Relaxed surfaces of YBi3O6 (Ia-3)

Miller indices refer to the conventional cell with roughly a = 11.0 Å. A slab's termination, or an adsorbate's site, needn't be the most stable one. Unless it was free, the lattice is the bulk crystal's, which may come from another functional.

A (111) slab (48 Bi, 96 O and 16 Y atoms), relaxed in r2SCAN:
160
Lattice="15.5157 0 0 7.7579 13.437 0 0 0 27.0377" pbc="T T F"
O 15.083 2.066 7.785
O 21.701 12.029 7.785
O 9.764 12.779 7.785
O 3.974 2.086 8.436
O 11.722 2.399 8.436
O 7.577 8.952 8.436
Y 0 0 8.517
Bi 9.74 3.132 8.498
Bi 17.328 3.187 8.547
Bi 5.601 3.436 8.498
O 13.452 5.23 8.483
Bi 7.933 6.869 8.498
O 19.776 9.035 8.483
Bi 9.612 10.274 8.547
O 13.319 12.609 8.483
Bi 19.607 13.413 8.547
O 7.032 1.944 8.714
O 10.317 5.118 8.714
O 5.925 6.375 8.714
Bi 15.218 6.438 8.994
Bi 17.847 9.96 8.994
Bi 13.482 10.475 8.994
Bi 13.736 3.087 9.056
Y 11.777 6.611 9.072
Y 19.417 6.894 9.072
Bi 21.49 10.352 9.056
Bi 11.322 13.435 9.056
Y 15.353 13.369 9.072
O 17.349 7.832 9.28
O 13.624 7.933 9.28
O 15.574 11.108 9.28
O 9.763 0.549 9.388
O 3.351 4.707 9.388
O 10.159 8.181 9.388
O 13.45 0.57 9.808
O 1.526 1.504 9.808
O 8.297 11.363 9.808
O 15.969 4.26 9.855
O 11.221 10.914 9.855
O 19.357 11.7 9.855
O 9.279 3.2 10.596
O 5.89 3.801 10.596
O 8.105 6.436 10.596
O 15.136 6.5 11.143
O 17.835 9.858 11.143
O 13.577 10.516 11.143
O 11.972 6.488 11.304
O 19.427 7.124 11.304
O 15.148 13.262 11.304
Bi 9.528 1.266 11.671
Bi 4.091 4.553 11.671
Bi 9.655 7.618 11.671
O 13.525 3.852 11.844
Y 7.758 4.479 11.81
Bi 17.383 7.727 11.832
Bi 13.516 7.956 11.832
O 20.933 9.787 11.844
Bi 15.648 11.19 11.832
O 12.089 13.235 11.844
Y 15.596 4.47 12.037
Y 11.589 11.132 12.037
Y 19.362 11.272 12.037
Bi 2.136 0.999 12.102
Bi 5.75 1.294 12.065
Bi 13.582 1.35 12.102
Bi 11.52 4.333 12.065
Bi 6.003 7.81 12.065
Bi 7.555 11.088 12.102
O 11.514 1.972 12.538
O 3.709 2.48 12.538
O 8.052 8.985 12.538
O 16.059 2.381 12.688
O 9.548 11.776 12.688
O 20.94 12.717 12.688
O 17.456 5.523 12.864
O 11.57 8.995 12.864
O 17.52 12.356 12.864
O 8.278 2.604 13.062
O 5.874 4.965 13.062
O 9.121 5.867 13.062
O 14.153 7.57 13.976
O 17.399 8.472 13.976
O 14.995 10.833 13.976
O 5.753 1.081 14.174
O 11.703 4.442 14.174
O 5.817 7.914 14.174
O 2.334 0.72 14.35
O 13.726 1.661 14.35
O 7.214 11.056 14.35
O 15.222 4.452 14.5
O 19.565 10.957 14.5
O 11.76 11.465 14.5
Bi 15.719 2.349 14.936
Bi 9.691 12.087 14.936
Bi 21.137 12.438 14.936
Y 3.912 2.165 15.001
Y 11.685 2.305 15.001
Bi 17.27 5.627 14.973
Y 7.677 8.967 15.001
Bi 11.754 9.104 14.973
Bi 17.523 12.143 14.973
O 11.185 0.202 15.193
Bi 7.626 2.247 15.205
O 2.341 3.65 15.193
Bi 9.757 5.481 15.205
Bi 5.891 5.71 15.205
Y 15.516 8.958 15.228
O 9.748 9.585 15.193
Bi 13.618 5.819 15.366
Bi 19.183 8.884 15.366
Bi 13.746 12.171 15.366
O 8.125 0.175 15.734
O 3.847 6.313 15.734
O 11.302 6.949 15.734
O 9.697 2.921 15.895
O 5.439 3.579 15.895
O 8.138 6.937 15.895
O 15.168 7.001 16.442
O 17.384 9.636 16.442
O 13.995 10.237 16.442
O 3.916 1.737 17.183
O 14.976 2.074 17.23
O 12.053 2.523 17.183
O 7.304 9.177 17.183
O 21.747 11.933 17.23
O 9.824 12.867 17.23
O 13.115 5.256 17.65
O 19.922 8.729 17.65
O 13.51 12.888 17.65
O 7.699 2.329 17.758
O 9.649 5.504 17.758
O 5.925 5.605 17.758
Bi 11.952 0.002 17.981
Y 7.921 0.068 17.966
Bi 9.792 2.962 18.044
Bi 1.784 3.085 17.981
Bi 5.427 3.477 18.044
Y 3.856 6.543 17.966
Y 11.496 6.826 17.966
Bi 8.055 6.999 18.044
Bi 9.538 10.35 17.981
O 17.348 7.062 18.324
O 12.957 8.319 18.324
O 16.242 11.493 18.324
Y 0 0 18.521
Bi 3.666 0.024 18.491
Bi 13.662 3.163 18.491
Bi 15.34 6.568 18.54
Bi 17.673 10.001 18.54
Bi 5.946 10.25 18.491
Bi 13.534 10.305 18.54
O 9.955 0.828 18.555
O 3.498 4.402 18.555
O 15.696 4.485 18.601
O 9.821 8.207 18.555
O 11.551 11.038 18.601
O 19.299 11.351 18.601
O 13.51 0.658 19.252
O 1.573 1.408 19.252
O 8.191 11.371 19.252

A (110) slab (24 Bi, 48 O and 8 Y atoms), relaxed in r2SCAN with the first 33 atoms held:
80
Lattice="9.5014 0 0 -3.1671 8.958 0 0 0 29.5374" pbc="T T F"
O 7.02 6.335 11.795
Y 1.584 2.239 11.927
Y 4.751 6.718 11.927
Bi -1.411 4.357 12.138
O 2.481 7.102 12.059
O 8.816 1.934 12.193
O 2.267 0.074 12.325
O 5.434 8.146 13.603
O 5.434 0.738 13.731
O 4.283 5.367 13.735
Bi 1.756 5.477 13.655
Bi 4.578 3.115 13.866
Bi -1.756 7.594 13.866
O 2.052 3.129 14.001
O 6.8 3.587 13.998
Bi 7.745 1.242 14.078
O -0.465 5.599 14.13
O -0.686 8.88 15.408
O 2.052 6.717 15.539
Bi 4.578 6.84 15.595
O -0.465 2.467 15.674
Y 4.751 0 15.806
Y -1.584 4.479 15.806
O 6.8 6.491 15.937
Bi 1.756 2.118 16.017
O 4.283 2.241 16.072
O 7.02 0.078 16.204
O 6.8 3.359 17.482
Bi -1.411 7.716 17.534
O -0.465 5.371 17.614
O 4.283 5.829 17.61
Bi 8.09 1.364 17.745
Bi 1.756 5.843 17.745
Bi 1.162 2.352 7.848
O 5.631 4.295 7.807
O 8.415 2.135 7.934
O 2.731 7.073 8.118
O 3.469 1.768 8.167
Y 7.78 4.3 8.247
O 0.673 4.362 8.347
Bi 4.908 6.459 8.29
Y 1.467 8.827 8.302
O -2.093 6.406 8.625
Bi 4.756 3.09 9.484
O 5.773 0.954 9.701
O 0.432 7.645 9.749
O 1.001 1.646 9.804
Bi 1.742 5.788 9.82
Bi 8.056 1.353 9.98
O 4.17 5.412 10.038
O 5.296 7.897 10.02
O 7.214 3.527 10.177
Bi -1.89 7.806 10.17
O 0.852 4.423 11.587
O 3.845 2.488 11.725
Bi 4.505 0.149 11.81
O 2.07 3.632 17.8
O 0.759 8.237 17.802
O 0.886 0.844 17.89
Bi 4.605 3.536 17.92
Bi -1.601 4.559 19.442
O 4.5 8.91 19.461
O -2.356 6.996 19.606
Y 1.508 2.256 19.654
O -0.659 2.635 19.666
O 3.777 1.955 19.764
Y 4.84 6.685 19.834
Bi 4.929 0.008 19.888
O 2.571 6.464 19.998
O 5.285 4.481 20.251
O -0.291 5.367 20.955
O 0.979 0.635 21.052
O 2.252 3.776 21.129
O 0.42 8.103 21.25
Bi 8.19 0.767 21.4
O 5.91 1.397 21.362
Bi 4.45 3.039 21.522
Bi -1.66 7.62 21.539
Bi 1.596 5.703 21.696
O 5.201 7.634 21.759
